Relaxed structures from a DFT study of an adatom of K on free-standing monolayer 2H-WS2

They can include metastable forms and reference structures, such as a clean host or a free molecule. Learned potentials proposed many of the starting structures, and made any amorphous part.

A slab (KS72W36, charge -2, net moment 1 μB), relaxed in r2SCAN+rVV10:
109
Lattice="19.0199 0 0 -9.5099 16.4717 0 0 0 19" pbc="T T F"
S 0.003 1.829 6.68
S 3.178 1.83 6.666
S 6.345 1.831 6.672
S 9.513 1.828 6.665
S 12.682 1.831 6.672
S 15.849 1.83 6.666
S -1.583 4.573 6.672
S 1.59 4.573 6.672
S 4.762 4.573 6.671
S 7.929 4.574 6.669
S 11.098 4.573 6.668
S 14.265 4.573 6.672
S -3.167 7.319 6.668
S 0.004 7.318 6.666
S 3.174 7.319 6.668
S 6.344 7.318 6.665
S 9.513 7.318 6.669
S 12.683 7.318 6.665
S -4.751 10.063 6.668
S -1.582 10.063 6.667
S 1.589 10.063 6.667
S 4.758 10.063 6.668
S 7.93 10.061 6.671
S 11.097 10.061 6.671
S -6.337 12.808 6.672
S -3.167 12.809 6.666
S 0.003 12.81 6.667
S 3.174 12.809 6.666
S 6.344 12.808 6.672
S 9.513 12.804 6.666
S -7.921 15.554 6.68
S -4.751 15.556 6.671
S -1.581 15.555 6.668
S 1.587 15.555 6.668
S 4.758 15.556 6.671
S 7.927 15.554 6.68
W 3.181 0.012 8.229
W 9.513 0.003 8.225
W 15.845 0.012 8.229
W 1.604 2.743 8.229
W 4.755 2.741 8.23
W 7.935 2.743 8.226
W 11.092 2.743 8.226
W 14.271 2.741 8.23
W 17.422 2.743 8.229
W -3.168 5.491 8.227
W 0.003 5.494 8.227
W 3.176 5.491 8.227
W 6.347 5.494 8.226
W 9.514 5.488 8.226
W 12.68 5.494 8.227
W -1.578 8.233 8.224
W 1.585 8.233 8.224
W 4.763 8.231 8.225
W 7.925 8.228 8.226
W 11.102 8.228 8.226
W 14.264 8.231 8.225
W -6.335 10.976 8.227
W -3.166 10.982 8.224
W 0.004 10.979 8.223
W 3.172 10.982 8.224
W 6.342 10.976 8.227
W 9.513 10.983 8.23
W -4.747 13.722 8.227
W -1.584 13.722 8.224
W 1.591 13.721 8.224
W 4.754 13.722 8.227
W 7.936 13.71 8.229
W 11.091 13.71 8.229
W -9.506 16.47 8.234
W -3.163 16.47 8.227
W 3.17 16.47 8.227
S 0.004 1.845 9.78
S 3.18 1.832 9.795
S 6.348 1.83 9.783
S 9.513 1.827 9.787
S 12.679 1.83 9.783
S 15.846 1.832 9.795
S -1.583 4.578 9.784
S 1.59 4.578 9.784
S 4.762 4.576 9.784
S 7.929 4.574 9.784
S 11.098 4.574 9.784
S 14.264 4.577 9.784
S -3.167 7.322 9.782
S 0.003 7.321 9.784
S 3.174 7.321 9.782
S 6.343 7.319 9.787
S 9.513 7.317 9.784
S 12.684 7.319 9.787
S -4.749 10.062 9.782
S -1.581 10.064 9.781
S 1.588 10.064 9.781
S 4.756 10.062 9.782
S 7.928 10.059 9.784
S 11.099 10.059 9.783
S -6.333 12.805 9.783
S -3.164 12.808 9.784
S 0.003 12.809 9.781
S 3.171 12.808 9.784
S 6.34 12.805 9.784
S 9.513 12.801 9.795
S -7.907 15.546 9.781
S 7.914 15.546 9.781
S -4.746 15.554 9.784
S -1.579 15.553 9.782
S 1.586 15.553 9.782
S 4.753 15.553 9.784
K -0.001 0.004 12.335

A slab (KS72W36, charge -2, net moment 1 μB), relaxed in r2SCAN+rVV10:
109
Lattice="19.0199 0 0 -9.5099 16.4717 0 0 0 19" pbc="T T F"
S 9.512 1.827 6.648
S 12.681 1.828 6.649
S 4.758 4.573 6.65
S 7.928 4.572 6.647
S 11.097 4.572 6.648
S 14.268 4.572 6.649
S -3.167 7.317 6.65
S 3.173 7.317 6.65
S 6.342 7.317 6.65
S -1.582 10.063 6.649
S 0.003 12.808 6.65
S 1.588 15.553 6.649
S 0.003 1.827 6.655
S 3.175 1.827 6.654
S 6.344 1.828 6.65
S 15.85 1.828 6.654
S -1.582 4.572 6.653
S 1.589 4.571 6.652
S 0.003 7.317 6.65
S 9.513 7.316 6.65
S 12.683 7.316 6.65
S -4.753 10.063 6.653
S 1.588 10.063 6.65
S 4.759 10.063 6.652
S 7.928 10.06 6.653
S 11.099 10.059 6.65
S -6.337 12.808 6.657
S -3.168 12.809 6.653
S 3.173 12.808 6.653
S 6.342 12.808 6.655
S 9.512 12.807 6.66
S -7.922 15.555 6.66
S -4.748 15.554 6.65
S -1.581 15.554 6.65
S 4.755 15.555 6.654
S 7.927 15.554 6.656
W -0.002 0.002 8.213
W 12.676 0 8.209
W -1.583 2.743 8.212
W 1.588 2.743 8.212
W 4.762 2.745 8.208
W 7.928 2.744 8.206
W 11.097 2.742 8.206
W 14.261 2.746 8.208
W -3.169 5.488 8.208
W 0.005 5.487 8.209
W 3.173 5.489 8.208
W 6.345 5.485 8.207
W 9.511 5.485 8.206
W 12.684 5.484 8.207
W -4.751 8.232 8.208
W -1.583 8.234 8.207
W 1.588 8.232 8.207
W 4.756 8.232 8.208
W 7.927 8.228 8.208
W 11.098 8.231 8.209
W -3.164 10.976 8.209
W 0.002 10.977 8.207
W 3.174 10.976 8.209
W 6.342 10.976 8.212
W 9.518 10.965 8.21
W 12.679 10.974 8.212
W -7.918 13.721 8.214
W -4.751 13.728 8.212
W -1.581 13.723 8.208
W 1.586 13.725 8.208
W 4.756 13.724 8.212
W 7.92 13.725 8.213
W -6.324 16.469 8.21
W -3.166 16.469 8.209
W 0.006 16.468 8.207
W 6.339 16.47 8.212
S 0.003 1.833 9.772
S 3.179 1.831 9.767
S 6.346 1.829 9.765
S 9.512 1.828 9.764
S 12.679 1.829 9.766
S 15.846 1.833 9.767
S -1.583 4.575 9.766
S 1.589 4.575 9.767
S 4.759 4.574 9.765
S 7.929 4.572 9.765
S 11.097 4.572 9.764
S 14.267 4.574 9.767
S -3.167 7.318 9.765
S 0.003 7.318 9.765
S 3.172 7.318 9.765
S 6.342 7.315 9.765
S 9.513 7.313 9.765
S 12.684 7.314 9.765
S -4.751 10.061 9.766
S -1.581 10.062 9.766
S 1.587 10.062 9.765
S 4.756 10.06 9.767
S 7.927 10.055 9.768
S 11.1 10.054 9.771
S -6.331 12.804 9.771
S -3.165 12.808 9.766
S 0.003 12.807 9.765
S 3.17 12.807 9.766
S 6.337 12.805 9.772
S 9.511 12.797 9.764
S -7.914 15.56 9.765
S -4.743 15.556 9.771
S -1.579 15.554 9.765
S 1.586 15.553 9.767
S 4.749 15.556 9.768
S 7.918 15.559 9.768
K 9.522 14.631 12.353

A slab (KS72W36, charge -2, net moment 3 μB), relaxed in r2SCAN+rVV10:
109
Lattice="19.0199 0 0 -9.5099 16.4717 0 0 0 19" pbc="T T F"
S 0.003 1.828 6.665
S 3.175 1.831 6.66
S 6.344 1.832 6.658
S 9.513 1.83 6.654
S 12.682 1.832 6.658
S 15.851 1.831 6.659
S -1.583 4.573 6.661
S 1.59 4.573 6.661
S 4.761 4.573 6.659
S 7.929 4.575 6.656
S 11.097 4.575 6.656
S 14.265 4.573 6.659
S -3.168 7.319 6.656
S 0.003 7.319 6.655
S 3.174 7.319 6.655
S 6.344 7.319 6.654
S 9.513 7.319 6.655
S 12.682 7.319 6.654
S -4.753 10.064 6.656
S -1.582 10.065 6.654
S 1.588 10.065 6.654
S 4.759 10.064 6.656
S 7.93 10.063 6.658
S 11.096 10.063 6.658
S -6.338 12.81 6.659
S -3.168 12.811 6.655
S 0.003 12.811 6.653
S 3.174 12.811 6.655
S 6.345 12.809 6.659
S 9.513 12.808 6.659
S -7.923 15.557 6.667
S -4.752 15.558 6.66
S -1.582 15.557 6.656
S 1.588 15.557 6.656
S 4.758 15.557 6.66
S 7.93 15.557 6.667
W 0.003 0.002 8.225
W 3.178 0.006 8.219
W 6.346 0.004 8.215
W 9.513 0.001 8.213
W 12.68 0.004 8.215
W 15.849 0.006 8.219
W 1.593 2.744 8.22
W 4.762 2.744 8.218
W 7.93 2.745 8.214
W 11.096 2.744 8.214
W 14.264 2.744 8.218
W 17.433 2.743 8.219
W -3.171 5.493 8.216
W 0.003 5.492 8.216
W 3.177 5.493 8.216
W 6.346 5.492 8.214
W 9.513 5.491 8.214
W 12.681 5.492 8.214
W -4.752 8.233 8.213
W -1.583 8.234 8.212
W 1.589 8.234 8.212
W 4.758 8.233 8.213
W 7.929 8.23 8.214
W 11.097 8.231 8.214
W -6.337 10.978 8.215
W -3.166 10.981 8.212
W 0.003 10.982 8.211
W 3.173 10.981 8.212
W 6.343 10.978 8.215
W 9.513 10.978 8.217
W -4.752 13.724 8.216
W -1.581 13.724 8.212
W 1.587 13.724 8.212
W 4.758 13.723 8.215
W 7.929 13.717 8.219
W 11.097 13.717 8.219
S 0.003 1.843 9.777
S 3.178 1.833 9.782
S 6.348 1.832 9.774
S 9.513 1.829 9.773
S 12.678 1.831 9.774
S 15.848 1.833 9.782
S -1.585 4.581 9.774
S 1.591 4.581 9.774
S 4.762 4.577 9.773
S 7.93 4.575 9.772
S 11.096 4.575 9.772
S 14.264 4.577 9.774
S -3.167 7.322 9.771
S 0.003 7.323 9.771
S 3.174 7.322 9.771
S 6.343 7.32 9.773
S 9.513 7.318 9.773
S 12.683 7.32 9.773
S -4.75 10.064 9.77
S -1.581 10.066 9.769
S 1.587 10.066 9.769
S 4.756 10.063 9.77
S 7.927 10.06 9.773
S 11.098 10.06 9.773
S -6.332 12.805 9.774
S -3.165 12.809 9.771
S 0.003 12.81 9.769
S 3.171 12.809 9.771
S 6.339 12.804 9.774
S 9.513 12.804 9.781
S -7.909 15.549 9.776
S 7.916 15.549 9.775
S -4.745 15.555 9.773
S -1.58 15.555 9.77
S 1.586 15.555 9.77
S 4.751 15.554 9.773
K 0.002 0 12.347

A slab (KS72W36, charge +1), relaxed in HSE06:
109
Lattice="18.9535 0 0 -9.4768 16.4142 0 0 0 19" pbc="T T F"
S 0 1.825 6.616
S 3.161 1.825 6.609
S 6.318 1.825 6.603
S 9.478 1.825 6.6
S 12.637 1.825 6.603
S 15.794 1.825 6.609
S -1.581 4.559 6.606
S 1.581 4.559 6.606
S 4.74 4.559 6.603
S 7.898 4.559 6.6
S 11.056 4.56 6.6
S 14.214 4.559 6.603
S -3.16 7.295 6.601
S 0 7.294 6.601
S 3.16 7.294 6.6
S 6.319 7.294 6.6
S 9.477 7.295 6.6
S 12.635 7.295 6.6
S -4.74 10.031 6.601
S -1.58 10.031 6.599
S 1.58 10.031 6.599
S 4.739 10.03 6.601
S 7.898 10.03 6.603
S 11.055 10.03 6.603
S -6.32 12.766 6.606
S -3.16 12.768 6.601
S 0 12.768 6.599
S 3.16 12.768 6.601
S 6.32 12.766 6.606
S 9.477 12.764 6.609
S -7.897 15.502 6.616
S -4.739 15.504 6.606
S -1.579 15.504 6.601
S 1.58 15.504 6.601
S 4.74 15.504 6.606
S 7.897 15.502 6.616
W 0 0 8.17
W 3.166 0.003 8.169
W 6.321 0.001 8.162
W 9.477 0.001 8.159
W 12.634 0.001 8.162
W 15.789 0.003 8.169
W 1.586 2.74 8.169
W 4.743 2.738 8.165
W 7.899 2.737 8.16
W 11.056 2.737 8.16
W 14.212 2.738 8.165
W 17.369 2.74 8.169
W -3.161 5.474 8.162
W 0 5.473 8.162
W 3.161 5.473 8.162
W 6.32 5.472 8.16
W 9.477 5.471 8.159
W 12.634 5.472 8.16
W -4.739 8.207 8.159
W -1.58 8.208 8.158
W 1.58 8.208 8.158
W 4.739 8.206 8.159
W 7.897 8.205 8.16
W 11.056 8.205 8.16
W -6.318 10.94 8.162
W -3.159 10.943 8.158
W 0 10.943 8.157
W 3.159 10.943 8.158
W 6.317 10.94 8.162
W 9.476 10.938 8.165
W -4.738 13.678 8.163
W -1.579 13.679 8.158
W 1.579 13.679 8.158
W 4.738 13.678 8.163
W 7.897 13.671 8.169
W 11.057 13.671 8.169
S 0.001 1.836 9.724
S 3.167 1.828 9.726
S 6.324 1.825 9.721
S 9.477 1.824 9.718
S 12.631 1.825 9.721
S 15.788 1.828 9.726
S -1.582 4.568 9.722
S 1.583 4.568 9.722
S 4.742 4.564 9.721
S 7.899 4.56 9.718
S 11.055 4.56 9.718
S 14.212 4.564 9.721
S -3.16 7.299 9.718
S 0 7.299 9.718
S 3.159 7.298 9.718
S 6.318 7.295 9.718
S 9.477 7.293 9.718
S 12.635 7.295 9.718
S -4.736 10.029 9.718
S -1.579 10.032 9.716
S 1.579 10.032 9.716
S 4.736 10.029 9.718
S 7.895 10.025 9.721
S 11.058 10.025 9.721
S -6.312 12.76 9.722
S -3.156 12.765 9.718
S 0 12.766 9.716
S 3.156 12.765 9.718
S 6.312 12.76 9.722
S 9.477 12.758 9.726
S -7.887 15.497 9.724
S -4.729 15.501 9.722
S -1.576 15.502 9.718
S 1.577 15.502 9.718
S 4.73 15.501 9.722
S 7.888 15.496 9.724
K 0.001 0 12.401

A slab (KS72W36, net moment 1 μB), relaxed in HSE06:
109
Lattice="18.9535 0 0 -9.4768 16.4142 0 0 0 19" pbc="T T F"
S 0.001 1.827 6.698
S 3.164 1.828 6.689
S 6.32 1.825 6.688
S 9.477 1.826 6.686
S 12.633 1.826 6.689
S 15.789 1.826 6.689
S -1.582 4.563 6.689
S 1.582 4.562 6.688
S 4.742 4.561 6.689
S 7.898 4.561 6.687
S 11.055 4.56 6.687
S 14.213 4.561 6.688
S -3.16 7.295 6.686
S 0.001 7.297 6.686
S 3.16 7.297 6.686
S 6.319 7.294 6.686
S 9.478 7.295 6.687
S 12.634 7.295 6.686
S -4.737 10.03 6.686
S -1.58 10.031 6.684
S 1.58 10.03 6.684
S 4.739 10.03 6.686
S 7.897 10.029 6.688
S 11.056 10.028 6.689
S -6.317 12.764 6.688
S -3.158 12.766 6.686
S 0.001 12.767 6.684
S 3.158 12.767 6.686
S 6.317 12.763 6.689
S 9.478 12.761 6.689
S -7.895 15.5 6.698
S -4.734 15.504 6.689
S -1.579 15.504 6.686
S 1.578 15.502 6.686
S 4.736 15.504 6.688
S 7.894 15.502 6.698
W 0 0 8.247
W 3.169 0.007 8.245
W 6.322 0.001 8.243
W 9.477 0.001 8.242
W 12.632 0 8.243
W 15.783 0.006 8.245
W 1.59 2.743 8.245
W 4.743 2.738 8.246
W 7.899 2.738 8.243
W 11.054 2.738 8.243
W 14.211 2.739 8.246
W 17.364 2.742 8.245
W -3.162 5.475 8.243
W 0.001 5.474 8.243
W 3.161 5.475 8.243
W 6.32 5.473 8.244
W 9.477 5.472 8.243
W 12.634 5.473 8.243
W -4.739 8.207 8.242
W -1.58 8.208 8.241
W 1.58 8.208 8.241
W 4.739 8.207 8.242
W 7.898 8.205 8.244
W 11.056 8.205 8.244
W -6.316 10.94 8.243
W -3.158 10.942 8.241
W 0 10.943 8.24
W 3.159 10.942 8.241
W 6.316 10.939 8.243
W 9.476 10.938 8.246
W -4.737 13.676 8.243
W -1.578 13.679 8.241
W 1.579 13.678 8.241
W 4.736 13.679 8.243
W 7.898 13.667 8.245
W 11.057 13.666 8.245
S 0.001 1.842 9.792
S 3.166 1.829 9.802
S 6.324 1.824 9.8
S 9.477 1.825 9.799
S 12.63 1.825 9.799
S 15.787 1.827 9.802
S -1.583 4.568 9.798
S 1.583 4.567 9.799
S 4.742 4.565 9.799
S 7.898 4.561 9.8
S 11.055 4.56 9.8
S 14.213 4.565 9.8
S -3.159 7.298 9.798
S 0.001 7.299 9.797
S 3.159 7.299 9.798
S 6.318 7.295 9.799
S 9.478 7.294 9.8
S 12.635 7.296 9.799
S -4.735 10.03 9.798
S -1.579 10.032 9.796
S 1.579 10.031 9.796
S 4.737 10.03 9.798
S 7.895 10.027 9.8
S 11.059 10.026 9.799
S -6.313 12.76 9.799
S -3.156 12.765 9.797
S 0.001 12.766 9.796
S 3.156 12.765 9.797
S 6.312 12.76 9.798
S 9.478 12.759 9.803
S -7.882 15.493 9.792
S -4.729 15.502 9.798
S -1.577 15.502 9.798
S 1.577 15.501 9.798
S 4.73 15.502 9.799
S 7.881 15.495 9.792
K 0 0 12.316

A slab (KS72W36, charge +1), relaxed in rev-vdW-DF2:
109
Lattice="19.0394 0 0 -9.5197 16.4886 0 0 0 19" pbc="T T F"
S 0 1.833 6.617
S 3.177 1.834 6.609
S 6.347 1.834 6.604
S 9.52 1.834 6.601
S 12.692 1.835 6.604
S 15.863 1.834 6.609
S -1.589 4.579 6.606
S 1.589 4.579 6.606
S 4.762 4.579 6.604
S 7.934 4.581 6.601
S 11.106 4.582 6.601
S 14.278 4.58 6.604
S -3.175 7.327 6.601
S 0 7.325 6.602
S 3.175 7.327 6.601
S 6.348 7.328 6.601
S 9.52 7.329 6.601
S 12.691 7.328 6.601
S -4.762 10.076 6.601
S -1.588 10.075 6.6
S 1.587 10.075 6.6
S 4.762 10.076 6.601
S 7.934 10.076 6.604
S 11.105 10.076 6.604
S -6.348 12.824 6.607
S -3.175 12.825 6.602
S 0 12.825 6.6
S 3.175 12.826 6.602
S 6.349 12.824 6.606
S 9.52 12.823 6.609
S -7.932 15.573 6.618
S -4.759 15.575 6.607
S -1.586 15.575 6.601
S 1.587 15.575 6.601
S 4.759 15.575 6.606
S 7.932 15.573 6.617
W 0 0 8.19
W 3.182 0.004 8.187
W 6.35 0.002 8.181
W 9.52 0.002 8.177
W 12.69 0.003 8.18
W 15.858 0.005 8.186
W 1.595 2.752 8.187
W 4.765 2.751 8.184
W 7.935 2.751 8.179
W 11.105 2.751 8.178
W 14.275 2.751 8.184
W 17.445 2.752 8.187
W 0 5.495 8.181
W 3.176 5.497 8.18
W 6.349 5.497 8.178
W 9.52 5.498 8.177
W 12.691 5.497 8.178
W 15.863 5.497 8.18
W -1.588 8.243 8.176
W 1.587 8.243 8.176
W 4.761 8.243 8.177
W 7.933 8.243 8.178
W 11.105 8.243 8.178
W 14.278 8.243 8.177
W -6.347 10.99 8.181
W -3.174 10.991 8.176
W 0 10.992 8.175
W 3.174 10.992 8.176
W 6.346 10.99 8.18
W 9.519 10.989 8.184
W -4.76 13.741 8.181
W -1.586 13.741 8.176
W 1.587 13.742 8.176
W 4.76 13.741 8.181
W 7.934 13.733 8.187
W 11.106 13.732 8.187
S 0 1.847 9.756
S 3.182 1.837 9.763
S 6.354 1.834 9.757
S 9.52 1.833 9.754
S 12.686 1.834 9.757
S 15.858 1.837 9.762
S -1.591 4.588 9.758
S 1.591 4.588 9.758
S 4.764 4.585 9.757
S 7.935 4.582 9.755
S 11.104 4.582 9.754
S 14.275 4.585 9.757
S -3.175 7.331 9.753
S 0 7.331 9.753
S 3.174 7.331 9.753
S 6.347 7.329 9.754
S 9.519 7.327 9.754
S 12.692 7.329 9.754
S -4.758 10.074 9.754
S -1.586 10.076 9.751
S 1.586 10.076 9.751
S 4.758 10.074 9.753
S 7.931 10.071 9.757
S 11.108 10.071 9.757
S -6.341 12.817 9.758
S -3.17 12.823 9.753
S 0.001 12.823 9.751
S 3.171 12.823 9.752
S 6.341 12.818 9.758
S 9.52 12.816 9.763
S -7.92 15.566 9.756
S -4.75 15.572 9.758
S -1.583 15.572 9.754
S 1.584 15.572 9.753
S 4.75 15.572 9.758
S 7.92 15.566 9.756
K -0.002 0.001 12.4

A slab (KS162W81, charge +1), relaxed in r2SCAN+rVV10:
244
Lattice="28.5298 0 0 -14.2649 24.7075 0 0 0 19" pbc="T T F"
S 6.341 1.832 6.648
S 9.51 1.831 6.642
S 12.68 1.831 6.638
S 15.85 1.831 6.638
S 19.02 1.832 6.641
S 22.19 1.832 6.648
S 4.757 4.575 6.648
S 7.926 4.576 6.643
S 11.095 4.576 6.639
S 14.265 4.576 6.638
S 17.434 4.576 6.639
S 20.604 4.576 6.643
S 23.773 4.576 6.648
S -3.172 7.32 6.644
S 0 7.319 6.645
S 3.171 7.32 6.644
S 6.342 7.32 6.641
S 9.511 7.321 6.639
S 12.68 7.321 6.637
S 15.85 7.321 6.637
S 19.019 7.321 6.639
S 22.188 7.32 6.641
S -4.756 10.065 6.639
S -1.586 10.064 6.639
S 1.585 10.064 6.639
S 4.756 10.065 6.639
S 7.926 10.065 6.638
S 11.096 10.066 6.638
S 14.265 10.066 6.637
S 17.434 10.066 6.638
S 20.604 10.065 6.638
S -6.341 12.811 6.637
S -3.171 12.81 6.637
S 0 12.81 6.636
S 3.171 12.81 6.637
S 6.341 12.811 6.637
S 9.511 12.811 6.638
S 12.68 12.81 6.639
S 15.849 12.81 6.639
S 19.019 12.811 6.638
S -7.926 15.556 6.639
S -4.756 15.556 6.637
S -1.585 15.556 6.635
S 1.585 15.556 6.635
S 4.756 15.556 6.637
S 7.926 15.556 6.639
S 11.096 15.556 6.642
S 14.265 15.555 6.643
S 17.434 15.556 6.642
S -9.512 18.301 6.644
S -6.342 18.303 6.64
S -3.171 18.302 6.636
S 0 18.302 6.635
S 3.171 18.302 6.636
S 6.342 18.303 6.64
S 9.512 18.301 6.644
S 12.681 18.3 6.648
S 15.848 18.3 6.649
S -7.927 21.049 6.645
S -4.756 21.048 6.64
S -1.585 21.048 6.637
S 1.585 21.048 6.637
S 4.756 21.049 6.639
S 7.927 21.049 6.645
S -6.34 23.794 6.644
S -3.17 23.794 6.639
S 0 23.794 6.637
S 3.17 23.794 6.639
S 6.341 23.794 6.643
S 0 1.831 6.663
S 3.173 1.832 6.654
S 25.357 1.832 6.654
S -1.587 4.575 6.651
S 1.587 4.575 6.651
S -11.096 21.046 6.651
S 11.097 21.046 6.651
S 14.265 21.043 6.655
S -12.679 23.792 6.663
S -9.509 23.794 6.651
S 9.51 23.795 6.651
S 12.68 23.792 6.663
W 0 0 8.221
W 3.178 0.004 8.218
W 6.344 0.002 8.211
W 9.512 0.001 8.204
W 12.681 0.001 8.201
W 15.849 0.001 8.201
W 19.018 0.002 8.204
W 22.186 0.002 8.21
W 25.352 0.005 8.218
W 4.76 2.748 8.215
W 7.929 2.747 8.207
W 11.097 2.747 8.202
W 14.265 2.746 8.201
W 17.433 2.747 8.202
W 20.602 2.747 8.207
W 23.77 2.749 8.215
W 1.593 2.751 8.218
W 26.937 2.751 8.218
W -3.174 5.494 8.211
W 0 5.492 8.212
W 3.174 5.494 8.211
W 6.344 5.493 8.207
W 9.512 5.492 8.203
W 12.681 5.491 8.201
W 15.849 5.491 8.201
W 19.018 5.492 8.203
W 22.186 5.493 8.207
W -4.758 8.237 8.204
W -1.586 8.237 8.205
W 1.586 8.237 8.205
W 4.758 8.237 8.204
W 7.927 8.237 8.202
W 11.096 8.236 8.201
W 14.265 8.236 8.2
W 17.434 8.236 8.201
W 20.603 8.237 8.202
W -6.341 10.981 8.201
W -3.171 10.981 8.201
W 0 10.981 8.2
W 3.171 10.981 8.201
W 6.341 10.981 8.201
W 9.511 10.981 8.201
W 12.68 10.98 8.201
W 15.85 10.98 8.201
W 19.019 10.981 8.201
W -7.926 13.725 8.201
W -4.756 13.726 8.199
W -1.585 13.726 8.199
W 1.585 13.726 8.199
W 4.756 13.726 8.199
W 7.926 13.725 8.201
W 11.095 13.724 8.202
W 14.265 13.724 8.203
W 17.435 13.724 8.202
W -9.51 16.469 8.204
W -6.34 16.471 8.201
W -3.17 16.472 8.199
W 0 16.472 8.198
W 3.17 16.472 8.199
W 6.34 16.471 8.201
W 9.51 16.469 8.204
W 12.68 16.468 8.207
W 15.85 16.468 8.207
W -11.095 19.213 8.211
W -7.925 19.216 8.205
W -4.755 19.217 8.201
W -1.585 19.217 8.199
W 1.585 19.217 8.199
W 4.755 19.217 8.201
W 7.925 19.216 8.205
W 11.094 19.213 8.211
W 14.265 19.211 8.215
W -9.509 21.962 8.212
W -6.339 21.963 8.205
W -3.17 21.963 8.201
W 0 21.963 8.199
W 3.17 21.963 8.201
W 6.339 21.963 8.205
W 9.509 21.962 8.212
W 12.679 21.953 8.218
W 15.851 21.953 8.218
S 0 1.846 9.775
S 3.179 1.835 9.781
S 6.349 1.832 9.774
S 9.515 1.831 9.767
S 12.682 1.831 9.764
S 15.848 1.831 9.764
S 19.015 1.831 9.767
S 22.182 1.832 9.773
S 25.351 1.836 9.781
S -1.589 4.586 9.776
S 1.589 4.585 9.776
S 4.761 4.582 9.774
S 7.93 4.578 9.769
S 11.098 4.577 9.765
S 14.265 4.576 9.764
S 17.432 4.577 9.765
S 20.6 4.578 9.769
S 23.768 4.582 9.773
S -3.173 7.327 9.769
S 0 7.327 9.77
S 3.173 7.327 9.769
S 6.344 7.325 9.768
S 9.513 7.323 9.765
S 12.681 7.321 9.763
S 15.849 7.321 9.763
S 19.017 7.323 9.765
S 22.186 7.325 9.768
S -4.756 10.069 9.764
S -1.585 10.069 9.764
S 1.585 10.069 9.764
S 4.756 10.069 9.764
S 7.926 10.067 9.764
S 11.096 10.066 9.764
S 14.265 10.065 9.763
S 17.434 10.066 9.764
S 20.604 10.067 9.764
S -6.34 12.811 9.763
S -3.17 12.812 9.762
S 0 12.813 9.762
S 3.17 12.812 9.762
S 6.34 12.811 9.763
S 9.51 12.81 9.764
S 12.68 12.808 9.765
S 15.85 12.808 9.765
S 19.02 12.81 9.764
S -7.923 15.554 9.764
S -4.754 15.556 9.762
S -1.585 15.557 9.761
S 1.585 15.557 9.761
S 4.754 15.556 9.762
S 7.923 15.554 9.764
S 11.093 15.552 9.767
S 14.265 15.55 9.769
S 17.437 15.552 9.767
S -9.506 18.297 9.769
S -6.338 18.3 9.765
S -3.169 18.301 9.762
S 0 18.302 9.761
S 3.169 18.301 9.762
S 6.338 18.3 9.765
S 9.506 18.297 9.769
S 12.677 18.293 9.774
S 15.852 18.293 9.774
S -11.089 21.039 9.776
S -7.92 21.045 9.77
S -4.752 21.046 9.765
S -1.584 21.047 9.762
S 1.584 21.047 9.762
S 4.752 21.046 9.764
S 7.921 21.045 9.769
S 11.089 21.039 9.776
S 14.265 21.037 9.781
S -12.667 23.785 9.776
S -9.499 23.791 9.776
S -6.333 23.792 9.769
S -3.167 23.792 9.764
S 0 23.792 9.763
S 3.167 23.792 9.764
S 6.334 23.792 9.769
S 9.5 23.792 9.775
S 12.667 23.785 9.776
K -0.002 0.003 12.365

A slab (KS72W36, net moment 1 μB), relaxed in rev-vdW-DF2:
109
Lattice="19.0394 0 0 -9.5197 16.4886 0 0 0 19" pbc="T T F"
S 0 1.835 6.689
S 3.179 1.835 6.678
S 6.349 1.835 6.683
S 9.519 1.834 6.679
S 12.69 1.835 6.683
S 15.86 1.836 6.678
S -1.589 4.582 6.681
S 1.589 4.583 6.682
S 4.763 4.581 6.683
S 7.934 4.581 6.681
S 11.106 4.581 6.681
S 14.276 4.581 6.683
S -3.174 7.33 6.68
S 0 7.33 6.678
S 3.175 7.329 6.68
S 6.348 7.328 6.679
S 9.52 7.328 6.681
S 12.692 7.328 6.679
S -4.76 10.075 6.68
S -1.587 10.076 6.678
S 1.587 10.076 6.678
S 4.759 10.075 6.68
S 7.934 10.073 6.683
S 11.106 10.073 6.683
S -6.346 12.822 6.682
S -3.172 12.825 6.678
S 0 12.825 6.679
S 3.172 12.824 6.678
S 6.346 12.822 6.681
S 9.519 12.818 6.678
S -7.93 15.572 6.689
S -4.757 15.574 6.681
S -1.585 15.573 6.68
S 1.585 15.574 6.68
S 4.757 15.574 6.682
S 7.93 15.571 6.689
W 0 0 8.257
W 3.183 0.011 8.254
W 6.35 0.001 8.254
W 9.519 0.004 8.253
W 12.689 0.001 8.254
W 15.856 0.011 8.254
W 4.761 2.749 8.257
W 7.938 2.749 8.255
W 11.101 2.749 8.255
W 14.279 2.749 8.257
W 1.601 2.752 8.254
W 17.438 2.752 8.254
W -3.175 5.5 8.254
W 0 5.501 8.254
W 3.176 5.5 8.254
W 6.35 5.5 8.255
W 9.52 5.496 8.255
W 12.69 5.5 8.255
W -1.585 8.244 8.252
W 1.585 8.244 8.252
W 4.763 8.243 8.253
W 7.932 8.24 8.255
W 11.108 8.24 8.255
W 14.277 8.243 8.253
W -6.345 10.989 8.254
W -3.173 10.994 8.252
W 0 10.993 8.251
W 3.172 10.994 8.252
W 6.345 10.989 8.254
W 9.52 10.992 8.257
W -4.756 13.739 8.254
W -1.588 13.739 8.252
W 1.587 13.74 8.252
W 4.756 13.738 8.254
W 7.937 13.726 8.254
W 11.102 13.727 8.254
S 3.18 1.836 9.833
S 6.352 1.834 9.827
S 9.519 1.832 9.83
S 12.688 1.833 9.828
S 15.859 1.837 9.833
S 0 1.852 9.816
S -1.589 4.586 9.826
S 1.589 4.587 9.825
S 4.763 4.585 9.828
S 7.934 4.581 9.829
S 11.106 4.581 9.829
S 14.276 4.584 9.827
S -3.173 7.332 9.826
S 0 7.332 9.827
S 3.174 7.331 9.826
S 6.347 7.329 9.83
S 9.52 7.327 9.829
S 12.693 7.328 9.829
S -4.758 10.075 9.826
S -1.586 10.077 9.825
S 1.586 10.077 9.825
S 4.757 10.075 9.826
S 7.932 10.071 9.828
S 11.108 10.072 9.828
S -6.342 12.819 9.825
S -3.171 12.823 9.827
S 0 12.824 9.825
S 3.171 12.823 9.827
S 6.342 12.819 9.826
S 9.519 12.817 9.833
S -7.916 15.563 9.817
S -4.753 15.572 9.826
S -1.584 15.571 9.826
S 1.584 15.572 9.826
S 4.753 15.572 9.825
S 7.916 15.563 9.816
K -0.001 0.002 12.322
